Relaxed structures: C2/m Ni3Sn4(100) on Pnna SnWO4(100)

3 cells of Ni3Sn4(100) on 1 of SnWO4(100), with [001] along [001]; the film is strained by −3.8% and −4.2% in the plane and +3.9% along its normal. The learned potential PET-MAD placed the film on the substrate, for up to three pairs of terminations. DFT then relaxed up to 6 Å on each side of the interface, with the rest of the substrate held and the rest of the film rigid, and the same atoms of each slab alone.

The strained slab of C2/m Ni3Sn4(100) alone (18 Ni and 24 Sn atoms), relaxed in r2SCAN+rVV10:
42
Lattice="4.9797 0 0 0 11.6671 0 0 0 25.6" pbc="T T F"
Sn 1.436 8.401 6.996
Sn 4.887 5.801 7.764
Ni 3.855 8.117 7.861
Ni 4.876 3.388 7.962
Ni 0.064 10.205 8.001
Sn 0.358 0.989 8.264
Sn 2.513 3.191 9.091
Sn 2.588 10.49 9.109
Sn 2.449 6.911 9.52
Ni 4.975 6.939 10.097
Ni 0.063 2.969 10.215
Ni 0.055 10.81 10.214
Ni 1.527 1.037 10.698
Ni 1.456 4.928 10.838
Ni 1.471 8.885 10.94
Sn 3.904 1.072 11.371
Sn 3.918 4.936 11.356
Sn 3.935 8.857 11.415
Sn 1.2 2.991 12.56
Sn 1.174 6.893 12.583
Sn 1.193 10.828 12.591
Ni 2.561 1.071 13.482
Ni 2.561 4.96 13.482
Ni 2.561 8.849 13.482
Sn 3.889 3.018 14.418
Sn 3.889 6.907 14.418
Sn 3.889 10.796 14.418
Sn 1.168 1.073 15.572
Sn 1.168 4.962 15.572
Sn 1.168 8.851 15.572
Ni 3.622 1.074 16.096
Ni 3.622 4.963 16.096
Ni 3.622 8.852 16.096
Ni 0.082 3.019 16.841
Ni 0.082 6.908 16.841
Ni 0.082 10.797 16.841
Sn 2.512 3.018 17.661
Sn 2.512 6.907 17.661
Sn 2.512 10.796 17.661
Sn 4.716 1.077 18.643
Sn 4.716 4.966 18.643
Sn 4.716 8.855 18.643

The interface (18 Ni, 64 O, 40 Sn and 16 W atoms), relaxed in r2SCAN+rVV10:
138
Lattice="4.9797 0 0 0 11.6671 0 0 0 48" pbc="T T F"
O 0.486 1.613 6.582
O 2.009 4.196 6.581
O 4.96 8.176 7.095
O 2.468 9.309 7.051
W 1.245 2.907 7.512
Sn 4.011 0.006 7.682
Sn 3.47 5.825 7.67
W 1.243 8.745 8.129
O 2.51 2.122 8.508
O 4.956 3.699 8.497
O 1.984 6.969 8.578
O 0.518 10.527 8.587
O 4.588 1.288 9.564
O 2.89 4.541 9.565
O 0.025 8.203 9.909
O 2.483 9.29 9.887
W 3.737 2.914 10.07
Sn 1.376 5.947 10.525
Sn 1.118 11.547 10.524
W 3.736 8.75 11.034
O 2.514 2.351 11.24
O 4.966 3.478 11.234
O 2.995 7.033 11.4
O 4.471 10.469 11.399
O 0.492 1.216 12.52
O 1.998 4.617 12.52
O 4.978 8.193 12.668
O 2.491 9.308 12.668
W 1.245 2.917 12.861
Sn 3.877 0 13.358
Sn 3.593 5.833 13.358
W 1.245 8.75 13.856
O 2.491 2.359 14.048
O 4.978 3.474 14.048
O 1.998 7.05 14.196
O 0.492 10.451 14.196
O 4.487 1.216 15.302
O 2.982 4.617 15.302
O 0.001 8.193 15.45
O 2.489 9.308 15.45
W 3.735 2.917 15.643
Sn 1.103 0 16.14
Sn 1.387 5.833 16.14
W 3.735 8.75 16.637
O 2.489 2.359 16.831
O 0.001 3.474 16.831
O 2.982 7.05 16.978
O 4.487 10.451 16.978
O 0.492 1.216 18.084
O 1.998 4.617 18.084
O 4.978 8.193 18.232
O 2.491 9.308 18.232
W 1.245 2.917 18.424
Sn 3.877 0 18.922
Sn 3.593 5.833 18.922
W 1.245 8.75 19.419
O 2.491 2.359 19.612
O 4.978 3.474 19.612
O 1.998 7.05 19.76
O 0.492 10.451 19.76
O 4.487 1.216 20.866
O 2.982 4.617 20.866
O 0.001 8.193 21.014
O 2.489 9.308 21.014
W 3.735 2.917 21.206
Sn 1.103 0 21.704
Sn 1.387 5.833 21.704
W 3.735 8.75 22.201
O 2.489 2.359 22.394
O 0.001 3.474 22.394
O 2.982 7.05 22.542
O 4.487 10.451 22.542
O 0.506 1.218 23.71
O 1.973 4.652 23.655
O 4.965 8.153 23.816
O 2.446 9.321 23.763
W 1.277 2.917 24.017
Sn 3.608 5.816 24.393
Sn 3.894 0.053 24.567
W 1.235 8.774 24.961
O 2.638 2.381 25.061
O 0.14 3.415 25.33
O 2.074 7.049 25.367
O 0.426 10.367 25.374
O 3.08 4.635 26.466
O 2.592 9.44 26.452
O 4.53 1.177 26.554
O 0.164 8.074 26.658
W 3.718 2.916 26.87
Sn 1.364 5.811 27.087
Sn 1.336 0.31 27.326
W 3.654 8.558 27.58
O 2.257 2.27 27.682
O 2.803 7.104 28.147
O 4.702 3.326 28.293
O 3.958 9.734 28.842
Sn 0.59 7.01 30.219
Sn 0.607 10.848 30.244
Sn 0.602 3.202 30.27
Ni 1.8 1.218 31.208
Ni 1.844 5.09 31.266
Ni 1.843 8.959 31.281
Sn 3.29 10.942 32.048
Sn 3.289 3.128 32.055
Sn 3.292 7.015 32.051
Sn 0.463 1.175 33.284
Sn 0.451 5.101 33.283
Sn 0.445 8.945 33.273
Ni 2.946 1.194 33.773
Ni 2.937 5.073 33.772
Ni 2.941 8.968 33.763
Ni 4.362 3.133 34.673
Ni 4.34 7.017 34.699
Ni 4.346 10.904 34.671
Sn 1.867 3.13 35.198
Sn 1.859 7.023 35.196
Sn 1.86 10.903 35.192
Sn 4.053 1.184 36.385
Sn 4.053 5.073 36.385
Sn 4.053 8.962 36.385
Ni 0.429 3.129 37.26
Ni 0.429 7.018 37.26
Ni 0.429 10.907 37.26
Sn 1.778 1.184 38.175
Sn 1.778 5.073 38.175
Sn 1.778 8.962 38.175
Sn 4.099 3.129 39.445
Sn 4.099 7.019 39.445
Sn 4.099 10.908 39.445
Ni 1.583 3.128 39.828
Ni 1.583 7.017 39.828
Ni 1.583 10.906 39.828
Ni 2.991 1.184 40.579
Ni 2.991 5.073 40.579
Ni 2.991 8.962 40.579
Sn 0.538 1.185 41.384
Sn 0.538 5.074 41.384
Sn 0.538 8.963 41.384

The strained slab of C2/m Ni3Sn4(100) alone (18 Ni and 24 Sn atoms), relaxed in r2SCAN+rVV10:
42
Lattice="4.9797 0 0 0 11.6671 0 0 0 25.6" pbc="T T F"
Sn 0.654 3.082 7.195
Sn 0.654 6.971 7.195
Sn 0.654 10.86 7.195
Ni 1.873 1.137 8.231
Ni 1.873 5.026 8.231
Ni 1.873 8.915 8.231
Sn 3.333 3.082 9.028
Sn 3.333 6.971 9.028
Sn 3.333 10.86 9.028
Sn 0.484 1.137 10.232
Sn 0.484 5.026 10.232
Sn 0.484 8.915 10.232
Ni 2.98 1.137 10.773
Ni 2.98 5.026 10.773
Ni 2.98 8.915 10.773
Ni 4.375 3.082 11.679
Ni 4.375 6.971 11.679
Ni 4.375 10.86 11.679
Sn 1.883 3.082 12.164
Sn 1.883 6.971 12.164
Sn 1.883 10.86 12.164
Sn 4.083 1.137 13.37
Sn 4.083 5.026 13.37
Sn 4.083 8.915 13.37
Ni 0.459 3.082 14.246
Ni 0.459 6.971 14.246
Ni 0.459 10.86 14.246
Sn 1.807 1.137 15.161
Sn 1.807 5.026 15.161
Sn 1.807 8.915 15.161
Sn 4.128 3.083 16.431
Sn 4.128 6.972 16.431
Sn 4.128 10.861 16.431
Ni 1.612 3.081 16.814
Ni 1.612 6.97 16.814
Ni 1.612 10.859 16.814
Ni 3.02 1.137 17.565
Ni 3.02 5.026 17.565
Ni 3.02 8.915 17.565
Sn 0.568 1.138 18.37
Sn 0.568 5.027 18.37
Sn 0.568 8.916 18.37

The interface (18 Ni, 64 O, 40 Sn and 16 W atoms), relaxed in r2SCAN+rVV10:
138
Lattice="4.9797 0 0 0 11.6671 0 0 0 48" pbc="T T F"
O 0.486 1.613 6.72
O 2.009 4.196 6.719
O 4.96 8.176 7.233
O 2.468 9.309 7.19
W 1.245 2.907 7.65
Sn 4.011 0.006 7.82
Sn 3.47 5.825 7.809
W 1.243 8.745 8.267
O 2.51 2.122 8.646
O 4.956 3.699 8.635
O 1.984 6.969 8.716
O 0.518 10.527 8.725
O 4.588 1.288 9.702
O 2.89 4.541 9.703
O 0.025 8.203 10.047
O 2.483 9.29 10.025
W 3.737 2.914 10.209
Sn 1.376 5.947 10.663
Sn 1.118 11.547 10.663
W 3.736 8.75 11.172
O 2.514 2.351 11.378
O 4.966 3.478 11.372
O 2.995 7.033 11.538
O 4.471 10.469 11.537
O 0.492 1.216 12.658
O 1.998 4.617 12.658
O 4.978 8.193 12.806
O 2.491 9.308 12.806
W 1.245 2.917 12.999
Sn 3.877 0 13.496
Sn 3.593 5.833 13.496
W 1.245 8.75 13.994
O 2.491 2.359 14.187
O 4.978 3.474 14.187
O 1.998 7.05 14.334
O 0.492 10.451 14.334
O 4.487 1.216 15.44
O 2.982 4.617 15.44
O 0.001 8.193 15.588
O 2.489 9.308 15.588
W 3.735 2.917 15.781
Sn 1.103 0 16.278
Sn 1.387 5.833 16.278
W 3.735 8.75 16.776
O 2.489 2.359 16.968
O 0.001 3.474 16.968
O 2.982 7.05 17.116
O 4.487 10.451 17.116
O 0.492 1.216 18.222
O 1.998 4.617 18.222
O 4.978 8.193 18.37
O 2.491 9.308 18.37
W 1.245 2.917 18.563
Sn 3.877 0 19.06
Sn 3.593 5.833 19.06
W 1.245 8.75 19.558
O 2.491 2.359 19.75
O 4.978 3.474 19.75
O 1.998 7.05 19.898
O 0.492 10.451 19.898
O 4.487 1.216 21.004
O 2.982 4.617 21.004
O 0.001 8.193 21.152
O 2.489 9.308 21.152
W 3.735 2.917 21.345
Sn 1.103 0 21.842
Sn 1.387 5.833 21.842
W 3.735 8.75 22.339
O 2.489 2.359 22.532
O 0.001 3.474 22.532
O 2.982 7.05 22.68
O 4.487 10.451 22.68
O 0.499 1.207 23.797
O 2.001 4.63 23.794
O 2.38 9.335 23.881
W 1.254 2.914 24.145
O 4.88 8.24 24.062
Sn 3.616 5.772 24.599
Sn 3.866 0.104 24.668
W 1.23 8.789 25.133
O 2.478 2.368 25.319
O 4.968 3.462 25.303
O 2.041 7.101 25.464
O 0.48 10.473 25.616
O 2.702 9.534 26.545
O 4.447 1.189 26.605
O 3.023 4.682 26.574
O 0.314 8.19 26.941
W 3.793 2.98 27.011
Sn 1.418 5.927 27.282
Sn 1.028 0.027 27.436
W 3.78 8.858 27.772
O 0.045 3.472 28.105
O 2.545 2.425 28.186
O 3.053 7.248 28.174
O 4.655 10.351 28.52
Sn 2.23 9.618 30.116
Sn 2.341 2.013 30.259
Sn 2.342 5.861 30.312
Ni 4.768 9.68 30.527
Ni 4.866 1.958 30.96
Ni 4.854 5.868 30.954
Ni 1.319 11.624 31.582
Ni 1.327 3.893 31.747
Ni 1.276 7.824 31.695
Sn 3.795 11.576 31.956
Sn 3.817 3.908 32.113
Sn 3.774 7.869 32.055
Sn 1.047 9.76 33.325
Sn 1.036 1.906 33.355
Sn 1.037 5.87 33.377
Ni 2.441 0.008 34.163
Ni 2.402 3.891 34.204
Ni 2.421 7.811 34.204
Sn 3.763 1.953 35.106
Sn 3.752 5.849 35.105
Sn 3.768 9.739 35.102
Sn 0.992 0.009 36.266
Sn 0.992 3.898 36.266
Sn 0.992 7.787 36.266
Ni 3.481 0.013 36.809
Ni 3.481 3.902 36.809
Ni 3.481 7.791 36.809
Ni 4.908 1.955 37.657
Ni 4.908 5.845 37.657
Ni 4.908 9.733 37.657
Sn 2.412 1.956 38.221
Sn 2.412 5.845 38.221
Sn 2.412 9.734 38.221
Sn 4.539 0.012 39.445
Sn 4.539 3.901 39.445
Sn 4.539 7.79 39.445
Ni 0.999 1.956 40.187
Ni 0.999 5.845 40.187
Ni 0.999 9.734 40.187
Sn 2.195 0.013 41.232
Sn 2.195 3.901 41.232
Sn 2.195 7.79 41.232

The strained slab of C2/m Ni3Sn4(100) alone (18 Ni and 24 Sn atoms), relaxed in r2SCAN+rVV10:
42
Lattice="4.9797 0 0 0 11.6671 0 0 0 25.6" pbc="T T F"
Sn 2.353 1.966 7.235
Sn 2.353 5.855 7.235
Sn 2.353 9.744 7.233
Ni 4.872 1.966 7.999
Ni 4.872 5.855 7.999
Ni 4.872 9.744 7.999
Ni 1.299 0.022 8.781
Ni 1.299 3.91 8.782
Ni 1.299 7.8 8.781
Sn 3.769 0.021 9.178
Sn 3.769 3.911 9.178
Sn 3.769 7.8 9.177
Sn 1.078 1.966 10.442
Sn 1.078 5.855 10.442
Sn 1.078 9.744 10.442
Ni 2.438 0.021 11.35
Ni 2.438 3.91 11.349
Ni 2.438 7.8 11.349
Sn 3.795 1.966 12.227
Sn 3.794 5.855 12.227
Sn 3.795 9.744 12.227
Sn 1.014 0.02 13.407
Sn 1.014 3.909 13.407
Sn 1.014 7.798 13.407
Ni 3.503 0.023 13.95
Ni 3.503 3.912 13.95
Ni 3.503 7.801 13.95
Ni 4.93 1.966 14.799
Ni 4.93 5.855 14.799
Ni 4.93 9.744 14.799
Sn 2.433 1.966 15.362
Sn 2.433 5.855 15.362
Sn 2.433 9.744 15.362
Sn 4.561 0.022 16.586
Sn 4.561 3.911 16.586
Sn 4.561 7.8 16.586
Ni 1.021 1.966 17.328
Ni 1.021 5.856 17.328
Ni 1.021 9.745 17.328
Sn 2.217 0.023 18.373
Sn 2.217 3.912 18.373
Sn 2.217 7.801 18.373
